Relaxed structures: amorphous SiO2/HfO2 with an oxide layer of 75% Ge and 25% Tc

Each slab has the added oxide between SiO2 below and HfO2 above. Learned potentials melted, quenched and relaxed it. DFT then relaxed only its middle, for up to 12 steps.

A slab (Ge6Hf24O115Si24Tc2), relaxed in r2SCAN:
171
Lattice="10.5 0 0 0 10.5 0 0 0 30" pbc="T T F"
O 9.397 2.346 5.229
O 8.346 4.826 5.236
O 0.727 4.237 5.263
Si 9.644 3.925 5.631
O 1.41 1.772 5.699
O 10.32 10.194 5.72
O 6.551 6.678 5.843
O 3.377 3.662 5.907
Si 10.37 1.303 6.015
Si 1.814 3.294 6.109
O 2.364 9.515 6.224
Si 7.235 5.285 6.353
O 4.699 8.564 6.448
O 6.019 4.172 6.498
Si 0.819 9.331 6.675
O 4.219 6.012 6.768
Si 5.361 7.169 6.835
Si 4.443 4.417 6.891
O 0.429 7.787 7.003
O 9.6 4.135 7.218
Si 3.451 9.07 7.352
O 9.992 1.498 7.597
O 1.483 3.366 7.707
O 7.773 5.666 7.862
O 2.749 7.837 8.19
O 0.869 9.965 8.175
Si 0.24 4.218 8.337
O 4.112 3.984 8.415
O 0.948 5.666 8.448
Si 1.226 7.245 8.352
O 5.928 7.349 8.363
O 4.053 10.207 8.355
Si 10.428 0.563 8.85
Si 7.206 6.606 9.014
O 8.258 7.72 9.492
O 3.662 1.883 9.613
O 9.233 10.199 9.582
O 10.147 3.797 9.721
Si 4.187 0.407 9.798
Si 3.653 3.438 9.897
O 0.815 7.575 9.915
O 0.68 1.418 10.001
O 6.836 5.502 10.099
O 5.657 0.537 10.447
Si 8.643 8.956 10.468
O 2.122 3.591 10.617
Si 0.6 2.898 10.675
O 3.201 10.167 10.805
O 4.825 3.948 10.938
O 7.347 9.377 11.326
Si 6.187 4.77 11.354
Si 0.562 7.664 11.521
O 9.622 8.374 11.617
Si 6.656 0.283 11.694
O 7.817 1.407 11.717
O 10.042 2.893 11.908
O 7.366 3.899 12.07
O 1.663 8.634 12.121
O 5.778 6.067 12.249
Si 2.985 9.49 12.226
Si 8.479 2.724 12.385
O 4.273 8.461 12.371
O 0.633 6.438 12.657
O 3.291 6.02 12.815
Si 4.593 6.953 12.848
O 5.893 0.202 13.12
O 2.605 0.103 13.332
O 1.145 2.345 13.868
Ge 1.939 6.402 13.874
O 8.692 2.511 13.974
Ge 2.586 1.506 14.384
O 4.301 1.871 14.359
O 5.145 7.185 14.401
Si 5.273 0.536 14.59
O 2.473 7.946 14.601
Ge 10.164 2.233 14.886
O 7.07 5.169 14.936
O 4.277 9.848 15.148
O 2.118 5.389 15.262
O 6.389 0.707 15.715
Tc 6.02 6.241 15.651
O 10.085 0.731 15.769
Si 3.143 8.862 15.756
O 2.213 1.603 16.128
O 10.216 3.518 16.073
O 9.369 6.287 16.156
O 6.884 7.387 16.496
O 4.85 5.347 16.581
O 1.947 9.536 16.561
O 3.947 7.961 16.903
O 4.779 2.542 17.239
Hf 2.807 5.746 17.159
O 7.713 2.802 17.344
O 9.862 8.675 17.314
Hf 0.557 0.109 17.395
Ge 3.115 2.205 17.537
O 1.09 6.647 17.505
Hf 6.305 1.347 17.603
Ge 9.353 3.27 17.578
Tc 9.785 6.965 17.628
O 2.571 3.881 17.969
O 4.453 0.189 18.156
Ge 4.874 8.868 18.305
O 10.079 1.844 18.377
O 9.883 4.716 18.476
O 8.279 6.782 18.524
O 6.579 9.665 18.49
O 2.087 1.174 18.596
O 5.458 7.241 18.866
O 3.28 5.981 19.135
O 0.096 10.021 19.371
O 6.956 1.495 19.636
O 3.46 8.97 19.612
O 6.823 4.585 19.716
O 0.034 7.073 19.77
O 4.007 2.521 19.959
Hf 3.479 0.572 20.13
Hf 3.006 4.197 20.106
O 1.206 3.298 20.343
Hf 6.941 6.59 20.268
Hf 0.052 1.536 20.364
Hf 10.381 4.995 20.423
Hf 6.95 9.976 20.467
Hf 3.975 7.285 20.619
O 8.236 8.336 20.574
O 9.177 3.114 20.679
Hf 7.231 3.078 20.77
Hf 10.117 8.694 20.772
O 5.707 8.287 20.983
O 5.211 0.305 21.133
O 8.885 0.276 21.124
O 1.698 0.449 21.133
O 5.085 5.661 21.141
O 1.802 5.61 21.153
O 8.674 5.686 21.188
O 3.49 1.791 22.725
O 6.99 1.792 22.726
O 10.484 1.794 22.727
O 3.49 7.042 22.737
O 6.991 7.044 22.738
O 10.483 7.046 22.739
O 3.492 4.517 22.928
O 6.994 4.517 22.93
O 10.493 4.519 22.933
O 3.492 9.764 22.922
O 6.993 9.764 22.925
O 10.491 9.766 22.925
Hf 1.742 0.38 23.208
Hf 5.244 0.379 23.208
Hf 8.741 0.382 23.211
Hf 1.742 5.632 23.222
Hf 5.244 5.631 23.222
Hf 8.742 5.635 23.225
Hf 3.492 3.042 24.311
Hf 6.993 3.041 24.313
Hf 10.492 3.043 24.314
Hf 3.492 8.297 24.317
Hf 6.992 8.297 24.32
Hf 10.491 8.299 24.321
O 1.741 1.749 24.679
O 5.242 1.748 24.68
O 8.74 1.749 24.685
O 1.746 4.189 24.745
O 5.242 4.188 24.744
O 8.744 4.19 24.746
O 1.739 7.003 24.692
O 5.241 7.002 24.694
O 8.739 7.003 24.7
O 1.743 9.444 24.739
O 5.241 9.444 24.74
O 8.742 9.446 24.742

A slab (Ge6Hf24O115Si24Tc2), relaxed in r2SCAN:
171
Lattice="10.5 0 0 0 10.5 0 0 0 30" pbc="T T F"
O 9.19 0.723 5.237
O 6.332 1.3 5.217
O 3.861 0.31 5.38
O 1.359 10.039 5.463
O 3.289 8.157 5.644
O 3.444 5.372 5.796
Si 7.74 1.018 5.991
Si 2.856 9.693 6.026
Si 10.483 0.13 6.109
Si 4.929 1.329 6.07
O 4.402 2.863 6.15
Si 3.821 6.833 6.423
O 5.456 6.79 6.44
Si 3.469 4.04 6.746
O 7.414 4.981 6.71
O 1.947 3.514 6.796
O 8.003 7.577 6.806
O 7.447 10.14 6.773
O 9.841 3.925 6.944
O 0.426 1.409 6.979
O 7.867 2.301 6.978
O 9.927 9.384 6.982
Si 6.879 6.454 7.135
Si 0.567 2.962 7.37
Si 8.284 3.799 7.405
Si 8.409 9.022 7.411
O 5.157 0.792 7.604
O 3.045 9.826 7.656
O 3.082 6.84 7.901
O 3.98 4.497 8.251
O 5.314 8.679 8.424
Si 4.472 10.071 8.43
O 6.716 6.516 8.754
O 0.556 2.949 8.988
O 8.104 3.951 8.997
O 8.279 9.181 9.003
Si 3.522 5.824 9.087
Si 5.759 7.574 9.542
O 1.408 0.408 9.728
O 8.769 6.615 10.037
O 4.531 6.677 10.034
O 3.983 10.295 9.977
Si 1.297 2.013 10.054
O 2.832 2.53 10.219
O 2.63 5.13 10.216
Si 8.303 5.022 10.284
Si 8.274 8.166 10.317
O 6.678 8.143 10.728
Si 2.502 10.106 10.673
Si 3.275 3.845 11.018
O 2.283 8.5 10.951
O 4.877 3.664 11.2
O 9.478 4.546 11.29
O 7.02 4.952 11.284
O 0.628 2.284 11.49
O 9.117 8.833 11.517
O 0.879 6.105 11.959
O 2.308 0.377 12.087
Si 5.964 4.239 12.269
Ge 1.79 7.537 12.346
O 2.735 4.125 12.516
Si 9.998 5.467 12.519
Si 1.138 1.34 12.709
O 9.075 6.743 13.009
Si 9.539 8.307 13.015
O 10.293 0.568 13.093
O 5.229 5.323 13.237
O 0.646 8.476 13.238
O 6.53 3.119 13.332
O 3.056 6.934 13.402
Ge 3.524 5.258 13.582
O 10.044 4.497 13.825
O 1.836 2.134 13.897
O 7.837 0.993 14.022
O 3.28 9.673 13.992
O 8.948 9.206 14.225
Si 9.281 0.313 14.317
O 5.845 8.959 14.334
Si 6.689 1.998 14.497
O 5.228 1.195 14.62
Tc 4.643 9.961 14.905
O 3.163 4.487 15.131
Ge 2.128 3.065 15.319
Ge 10.018 4.939 15.53
O 9.995 0.928 15.604
O 0.035 6.581 15.633
O 7.014 2.449 16.031
O 5.128 7.066 16.042
O 0.619 3.636 16.086
O 2.334 1.854 16.525
O 4.226 9.473 16.494
O 8.705 4.672 16.627
O 2.386 7.363 16.709
Hf 0.457 1.532 17.238
Hf 0.118 7.854 17.176
Tc 3.991 7.126 17.26
O 8.948 8.691 17.357
O 0.998 9.99 17.507
Ge 7.27 1.61 17.578
O 6.057 0.413 17.843
O 8.84 0.897 17.93
O 4.099 5.567 17.997
O 10.334 6.159 18.406
Hf 8.948 4.742 18.603
O 10.169 3.087 18.686
O 7.086 2.908 18.826
O 4.173 8.099 18.765
O 7.101 5.636 18.869
O 4.074 3.104 18.953
O 1.645 1.498 19.182
O 0.232 8.405 19.214
O 7.047 8.501 19.183
Hf 8.822 9.602 19.178
Hf 5.522 4.392 19.29
Hf 1.588 9.96 19.444
Hf 5.584 9.986 19.596
O 3.55 10.471 19.663
O 10.335 0.236 20.244
O 7.519 0.373 20.196
Hf 3.454 1.95 20.325
O 1.955 6.061 20.448
Hf 0.11 2.213 20.481
O 5.195 5.975 20.525
Hf 0.123 6.889 20.54
Hf 7.162 7.018 20.509
O 8.954 5.758 20.564
O 5.371 1.155 20.734
Hf 3.553 7.158 20.676
Ge 7.035 2.026 20.785
O 8.693 2.879 21.006
O 5.845 3.481 21.04
O 8.868 8.32 20.984
O 2.016 8.607 21.028
O 1.854 3.057 21.107
O 5.341 8.501 21.089
O 0.134 2.002 22.687
O 3.631 2.003 22.689
O 7.133 2.003 22.688
O 0.135 7.253 22.691
O 3.632 7.252 22.692
O 7.13 7.254 22.692
O 0.132 4.524 22.88
O 3.632 4.525 22.884
O 7.133 4.525 22.883
O 0.132 9.774 22.882
O 3.635 9.777 22.881
O 7.131 9.774 22.886
Hf 1.881 3.407 23.173
Hf 5.382 3.408 23.173
Hf 8.882 3.407 23.172
Hf 1.883 8.657 23.175
Hf 5.381 8.656 23.178
Hf 8.882 8.657 23.177
Hf 0.133 0.742 24.269
Hf 3.634 0.742 24.27
Hf 7.133 0.74 24.271
Hf 0.133 5.99 24.27
Hf 3.631 5.991 24.273
Hf 7.132 5.991 24.271
O 1.881 2.031 24.645
O 5.383 2.025 24.64
O 8.882 2.027 24.641
O 1.882 7.281 24.648
O 5.379 7.276 24.648
O 8.882 7.278 24.645
O 1.879 4.839 24.699
O 5.383 4.835 24.702
O 8.883 4.837 24.7
O 1.883 10.091 24.698
O 5.381 10.085 24.707
O 8.883 10.087 24.703

A slab (Ge6Hf24O115Si24Tc2), relaxed in r2SCAN:
171
Lattice="10.5 0 0 0 10.5 0 0 0 30" pbc="T T F"
O 3.067 4.83 5.218
O 5.625 4.54 5.338
O 4.667 7.1 5.286
O 2.52 8.545 5.413
O 5.421 1.825 5.598
O 1.335 2.779 5.627
Si 4.436 5.567 5.732
O 0.04 7.7 5.747
O 4.965 9.688 5.73
O 0.708 10.421 5.67
O 9.241 5.176 5.858
Si 4.02 8.399 6.022
O 3.071 0.876 6.119
O 7.597 3.036 6.097
Si 1.106 8.886 6.13
Si 1.522 1.25 6.233
Si 5.995 3.208 6.202
Si 2.011 4.146 6.26
Si 4.64 0.647 6.364
Si 10.241 6.297 6.526
O 1.077 5.396 6.714
Si 8.636 4.002 6.827
O 4.352 5.691 7.352
O 9.753 3.099 7.569
O 2.792 3.655 7.613
O 5.402 3.393 7.727
O 3.855 8.33 7.652
O 1.115 1.322 7.778
O 1.316 8.785 7.757
O 5.012 0.699 7.948
O 9.558 6.74 7.945
O 7.817 4.798 7.984
Si 4.153 4.334 8.211
Si 10.461 2.067 8.586
Si 2.661 8.774 8.674
Si 8.626 5.834 8.913
O 2.946 10.317 9.192
O 9.565 0.935 9.413
Si 4.445 0.478 9.454
O 0.744 2.869 9.796
O 4.198 4.402 9.821
O 2.296 7.72 9.822
O 9.731 5.167 9.88
O 7.495 6.477 9.897
O 4.854 1.917 10.112
O 4.874 9.842 10.58
O 0.42 9.475 10.676
Si 5.112 3.404 10.765
Si 9.919 0.249 10.874
O 6.567 4.173 10.882
Si 1.379 8.218 11.079
Si 7.146 5.659 11.287
Si 0.795 2.822 11.425
Si 10.051 5.547 11.421
O 0.45 6.927 11.504
O 10.498 1.451 11.806
O 8.674 10.154 11.762
O 0.241 4.229 12.028
O 2.576 8.833 12.021
Si 3.996 9.669 11.977
O 2.219 2.707 12.134
O 8.567 5.68 12.109
O 6.027 6.429 12.178
O 4.68 3.195 12.299
O 3.7 0.653 12.481
Si 3.539 2.197 12.895
O 4.986 8.983 13.031
Si 8.682 9.572 13.278
Ge 6.066 7.704 13.362
O 7.674 8.323 13.464
O 10.188 8.911 13.548
O 1.593 6.899 13.845
O 8.424 0.205 14.398
O 3.556 2.276 14.491
O 5.539 4.538 14.735
Tc 0.603 7.867 14.769
O 5.415 7.193 14.917
Tc 4.808 5.659 15.748
O 10.122 6.746 15.664
O 1.636 8.765 15.71
O 6.241 2.187 15.825
O 3.09 5.751 15.768
Ge 4.489 2.167 15.978
Si 8.299 10.462 16.016
O 9.456 9.351 16.337
O 8.2 4.228 16.356
O 6.862 9.818 16.36
O 0.581 3.743 16.695
O 4.16 0.701 16.82
O 4.076 3.679 16.756
O 8.522 1.307 16.933
Ge 7.462 2.801 16.93
Hf 9.781 5.158 17.193
O 5.446 5.883 17.304
Hf 2.26 4.261 17.555
Hf 5.531 10.048 17.746
O 1.09 5.873 17.872
Ge 9.703 8.589 17.934
O 8.694 7.098 17.998
O 0.858 8.413 18.282
O 7.199 2.846 18.655
O 5.736 8.42 18.803
O 2.266 3.001 19.056
O 9.409 4.797 19.132
O 9.302 9.88 19.099
O 6.569 0.321 19.183
O 3.249 5.406 19.208
O 3.205 7.991 19.317
O 2.698 0.396 19.452
O 10.284 2.053 19.545
Hf 8.372 1.306 19.572
O 6.71 5.728 19.568
Hf 1.521 6.888 19.584
Hf 4.838 6.756 19.688
Ge 8.388 6.464 19.855
Ge 1.463 1.514 20.016
O 10.032 7.162 20.156
O 4.87 3.006 20.586
O 7.903 8.026 20.725
Hf 3.145 3.991 20.799
Hf 6.536 4.011 20.775
Hf 3.067 9.428 20.808
Hf 6.377 9.41 20.825
Hf 10.091 3.861 20.867
Hf 9.979 9.046 20.942
O 8.223 2.798 20.975
O 1.252 5.302 21.078
O 0.992 0.171 21.237
O 4.869 8.064 21.186
O 1.405 8.245 21.156
O 4.759 0.089 21.327
O 8.257 0.102 21.271
O 1.451 2.77 21.33
O 8.422 5.337 21.338
O 4.755 5.412 21.302
O 3.012 4.231 22.943
O 6.512 4.232 22.941
O 10.015 4.233 22.941
O 3.013 9.482 22.941
O 6.514 9.483 22.938
O 10.014 9.483 22.939
O 3.015 1.51 23.135
O 6.514 1.509 23.134
O 10.015 1.51 23.134
O 3.014 6.758 23.138
O 6.515 6.759 23.134
O 10.015 6.76 23.135
Hf 1.264 0.397 23.424
Hf 4.764 0.396 23.423
Hf 8.265 0.397 23.423
Hf 1.263 5.646 23.426
Hf 4.764 5.645 23.426
Hf 8.265 5.646 23.425
Hf 3.015 2.981 24.525
Hf 6.514 2.981 24.524
Hf 10.015 2.982 24.524
Hf 3.015 8.232 24.525
Hf 6.515 8.232 24.522
Hf 10.015 8.233 24.524
O 1.265 1.834 24.949
O 4.764 1.836 24.948
O 8.264 1.834 24.948
O 1.262 4.276 24.901
O 4.764 4.277 24.9
O 8.264 4.275 24.897
O 4.766 7.087 24.948
O 8.264 7.085 24.949
O 1.262 9.527 24.898
O 4.765 9.527 24.897
O 8.263 9.526 24.895
O 1.264 7.085 24.95

A slab (Ge6Hf24O115Si24Tc2), relaxed in r2SCAN:
171
Lattice="10.5 0 0 0 10.5 0 0 0 30" pbc="T T F"
O 4.816 9.271 5.44
O 5.303 1.534 5.566
O 2.946 6.941 5.663
O 7.318 10.379 5.651
O 1.127 8.597 5.754
O 5.71 4.229 5.867
Si 5.718 0.02 6.013
O 1.994 0.681 6.083
O 5.503 6.865 6.148
O 0.053 6.23 6.23
Si 4.252 7.87 6.156
Si 1.434 7.113 6.349
Si 5.011 2.874 6.448
O 3.381 3.003 6.414
O 7.854 5.862 6.366
O 9.991 10.393 6.357
O 0.699 2.908 6.523
O 8.59 2.023 6.641
Si 1.025 9.971 6.582
Si 8.499 0.38 6.663
Si 6.28 5.552 6.654
Si 2.096 2.129 6.839
Si 9.253 5.872 7.198
Si 9.8 2.844 7.37
O 5.594 0.103 7.637
O 3.852 8.416 7.622
O 9.397 4.352 7.737
O 5.571 2.79 7.993
O 1.685 7.072 7.968
O 1.512 9.627 8.112
O 8.112 10.235 8.106
O 6.005 5.307 8.255
O 2.183 1.842 8.444
O 9.069 6.907 8.461
Si 2.499 8.381 8.504
O 10.091 1.973 8.707
Si 6.66 10.375 8.818
Si 5.738 3.947 9.131
O 6.341 8.863 9.392
Si 1.031 2.349 9.457
O 1.133 3.977 9.662
O 6.341 0.826 10.079
O 7.074 3.721 10.089
O 4.469 4.128 10.125
Si 9.105 6.901 10.064
O 2.777 8.296 10.083
O 9.788 8.302 10.506
O 9.765 5.561 10.656
O 7.616 6.914 10.667
Si 6.744 8.248 10.819
O 1.291 1.709 10.908
Si 0.716 4.928 10.922
O 1.717 6.166 11.156
Si 2.211 7.687 11.488
O 7.567 9.505 11.54
Si 6.858 0.477 11.592
Si 7.206 3.224 11.63
O 7.854 1.733 11.831
Si 4.425 3.994 11.76
O 5.552 7.821 11.759
Ge 9.989 8.959 12.126
Si 1.636 2.588 12.244
O 5.689 3.09 12.169
O 3.134 3.177 12.239
O 0.673 3.916 12.206
O 1.198 8.7 12.2
O 9.874 0.157 12.526
O 4.642 5.41 12.485
O 5.7 0.399 12.712
O 3.272 7.588 12.674
O 8.043 4.049 12.762
Si 4.73 6.983 12.851
O 9.261 8.12 13.446
O 1.389 1.601 13.491
Si 10.482 0.856 13.855
Ge 8.184 3.094 14.24
O 5.291 7.223 14.33
Ge 5.905 0.646 14.441
O 9.554 2.069 14.39
O 6.796 2.13 14.7
O 6.783 9.703 14.983
O 0.014 10.309 15.102
O 2.474 6.939 15.18
O 4.401 0.741 15.271
Hf 9.268 8.366 15.403
O 8.443 4.249 15.54
Ge 6.113 8.128 15.563
O 7.651 7.379 15.846
O 10.458 6.846 15.995
O 5.88 4.831 16.266
O 2.128 4.643 16.397
Tc 1.607 6.295 16.449
O 1.602 1.952 16.643
Hf 3.378 1.005 16.931
Tc 7.301 4.312 17.004
O 5.181 8.279 16.995
O 9.214 9.471 17.104
Hf 0.149 0.574 17.199
O 7.284 2.681 17.471
O 1.801 10.001 17.526
O 3.792 2.83 17.781
O 2.168 7.221 17.785
O 8.101 5.436 18.056
Hf 1.6 3.42 18.245
O 0.49 5.166 18.169
O 10.313 2.28 18.339
O 4.399 0.223 18.377
O 6.938 10.215 18.712
O 6.045 4.444 18.759
Hf 5.286 8.814 18.918
Hf 8.596 9.026 19.058
Hf 1.391 8.75 19.237
O 10.318 10.379 19.155
Ge 4.621 3.517 19.252
O 3.138 4.605 19.355
O 7.11 7.644 19.365
O 10.097 7.639 19.39
O 3.328 8.933 19.512
O 2.103 1.782 19.564
Hf 10.42 5.66 20.001
O 4.836 6.984 19.984
Hf 6.741 5.809 20.135
O 5.054 2.065 20.191
Hf 3.422 0.425 20.253
Hf 6.893 0.912 20.344
Hf 10.425 1.735 20.329
O 8.504 2.062 20.437
O 0.737 3.786 20.357
O 1.807 6.712 20.385
Ge 3.457 6.015 20.479
O 8.557 5.101 20.698
O 8.346 9.882 20.827
O 1.61 9.988 20.839
O 5.264 9.978 20.79
O 4.994 4.715 20.869
O 3.317 0.635 22.399
O 6.813 0.632 22.401
O 10.318 0.631 22.405
O 3.319 5.885 22.407
O 6.815 5.882 22.41
O 10.314 5.881 22.409
O 3.312 3.359 22.602
O 6.813 3.357 22.601
O 10.318 3.354 22.6
O 3.313 8.61 22.604
O 6.816 8.604 22.599
O 10.314 8.606 22.596
Hf 1.565 4.47 22.894
Hf 5.064 4.472 22.894
Hf 8.567 4.471 22.892
Hf 1.563 9.722 22.886
Hf 5.066 9.719 22.887
Hf 8.564 9.72 22.886
Hf 3.314 1.882 23.986
Hf 6.813 1.884 23.984
Hf 10.315 1.885 23.987
Hf 3.314 7.135 23.991
Hf 6.816 7.133 23.991
Hf 10.315 7.138 23.988
O 1.572 0.589 24.359
O 5.066 0.589 24.359
O 8.558 0.592 24.356
O 1.563 3.029 24.419
O 5.06 3.029 24.415
O 8.566 3.031 24.412
O 1.571 5.842 24.363
O 5.065 5.839 24.369
O 8.566 5.841 24.365
O 1.56 8.282 24.413
O 5.066 8.279 24.413
O 8.566 8.283 24.413

A slab (Ge6Hf24O115Si24Tc2), relaxed in r2SCAN:
171
Lattice="10.5 0 0 0 10.5 0 0 0 30" pbc="T T F"
O 3.835 1.949 5.255
O 5.42 7.312 5.254
O 4.566 9.791 5.337
O 7.179 9.641 5.415
O 4.214 4.76 5.502
O 2.009 0.063 5.689
O 0.617 8.298 5.745
O 9.753 10.49 5.747
O 2.869 7.014 5.793
Si 5.799 8.831 5.82
Si 3.579 0.453 5.898
O 0.619 5.64 5.881
Si 4.319 6.324 5.997
O 7.817 1.751 6.104
Si 3.627 3.347 6.101
Si 8.202 0.136 6.227
Si 0.658 9.84 6.243
O 2.006 3.444 6.279
Si 1.352 7.005 6.341
O 9.778 3.491 6.389
Si 0.667 4.243 6.711
Si 8.435 2.931 7.089
O 5.976 8.555 7.413
O 3.978 0.544 7.476
O 4.425 3.103 7.497
O 7.401 4.099 7.612
O 4.625 6.351 7.6
O 8.092 10.269 7.822
O 0.725 9.852 7.852
O 1.272 7.04 7.975
Si 4.677 1.736 8.335
O 0.771 4.534 8.31
Si 5.634 7.336 8.426
O 8.822 2.155 8.456
O 9.281 6.028 8.509
O 6.238 1.427 8.659
Si 7.912 5.179 8.763
Si 0.369 5.994 8.837
Si 7.788 0.97 8.87
O 6.863 6.361 8.876
Si 0.954 9.709 9.456
O 4.891 8.081 9.677
O 3.924 1.853 9.765
O 2.42 9.173 9.917
O 8.026 4.299 10.102
O 0.456 0.618 10.197
O 10.17 8.912 10.2
O 8.168 0.354 10.296
O 0.821 6.106 10.354
Si 3.841 8.827 10.684
Si 9.62 10.347 10.832
Si 4.114 1.403 11.308
O 4.407 10.273 11.265
O 1.307 3.718 11.614
Si 8.365 4.116 11.667
Si 0.743 5.234 11.708
O 3.662 7.746 11.903
O 5.211 2.448 11.976
O 8.812 2.598 12.01
O 9.628 5.105 11.979
O 4.353 5.078 12.055
O 2.8 1.641 12.213
O 9.437 0.044 12.426
O 6.952 4.395 12.429
Si 5.403 3.941 12.645
O 1.835 6.023 12.637
Si 3.443 6.323 12.667
Si 1.732 2.694 12.8
Si 9.433 1.541 13.078
O 0.479 1.869 13.353
O 8.315 6.487 13.706
O 2.271 3.51 14.105
O 3.893 6.416 14.246
O 5.136 3.869 14.264
O 0.062 4.961 14.385
O 8.695 1.664 14.495
O 10.46 7.716 14.607
O 6.372 10.199 14.671
Tc 9.45 6.424 14.921
Ge 4.39 5.083 15.296
Ge 1.392 4.353 15.439
O 8.379 4.6 15.743
Tc 6.146 0.443 16.14
O 6.659 2.097 16.144
Hf 8.761 2.701 16.173
O 0.488 3.018 16.337
O 2.949 4.663 16.275
O 8.485 7.019 16.331
O 5.564 5.514 16.52
O 0.553 5.872 16.51
O 4.483 0.336 16.601
Hf 7.433 5.467 17.317
O 1.831 0.415 17.428
O 9.509 1.209 17.395
O 7.093 10.175 17.37
Ge 0.665 1.659 17.562
O 3.726 8.087 17.637
O 8.154 3.574 18.024
Ge 0.339 6.47 18.097
O 6.435 7.251 18.346
Hf 3.35 9.95 18.278
Ge 4.67 6.964 18.55
O 9.149 6.14 18.625
O 0.634 8.077 18.69
O 4.195 5.282 19.017
O 0.956 2.523 19.09
O 1.212 5.358 19.217
O 3.594 2.095 19.345
O 5.183 10.043 19.279
O 6.358 2.157 19.373
Hf 7.27 0.271 19.485
O 6.939 5.09 19.488
Hf 2.742 3.826 19.604
O 8.485 9.243 19.725
Ge 7.742 3.386 19.813
Hf 7.985 7.366 19.838
O 2.703 9.277 20.027
O 8.673 1.664 20.147
O 4.567 7.316 20.346
Hf 0.727 8.718 20.604
O 9.297 3.989 20.699
Hf 4.964 2.008 20.917
Hf 0.007 2.071 20.871
Hf 5.459 5.414 20.88
Hf 0.131 5.488 20.981
O 9.641 7.216 20.983
O 0.673 0.223 21.1
Hf 4.596 9.331 21.119
O 4.069 3.879 21.15
O 6.449 0.153 21.335
O 1.403 3.708 21.316
O 6.651 3.606 21.398
O 6.826 7.015 21.408
O 1.591 7.107 21.43
O 3.821 0.503 21.608
O 0.249 1.952 23.029
O 5.494 1.968 23.027
O 0.253 5.455 23.03
O 5.498 5.458 23.027
O 0.246 8.961 23.023
O 5.496 8.956 23.02
O 2.773 1.962 23.227
O 8.023 1.962 23.222
O 2.776 5.459 23.223
O 8.028 5.456 23.217
O 2.773 8.96 23.215
O 8.02 8.957 23.226
Hf 1.658 0.209 23.509
Hf 6.91 0.21 23.509
Hf 1.66 3.71 23.515
Hf 6.907 3.71 23.512
Hf 1.66 7.21 23.507
Hf 6.909 7.205 23.508
Hf 4.244 1.961 24.613
Hf 9.494 1.957 24.611
Hf 4.245 5.46 24.613
Hf 9.493 5.456 24.61
Hf 4.244 8.959 24.603
Hf 9.496 8.957 24.608
O 0.287 0.205 24.982
O 3.097 0.208 25.034
O 5.536 0.211 24.976
O 8.347 0.21 25.036
O 0.287 3.705 24.984
O 3.096 3.713 25.044
O 5.538 3.713 24.987
O 8.346 3.71 25.038
O 0.287 7.212 24.977
O 3.097 7.213 25.034
O 5.538 7.21 24.98
O 8.347 7.203 25.036
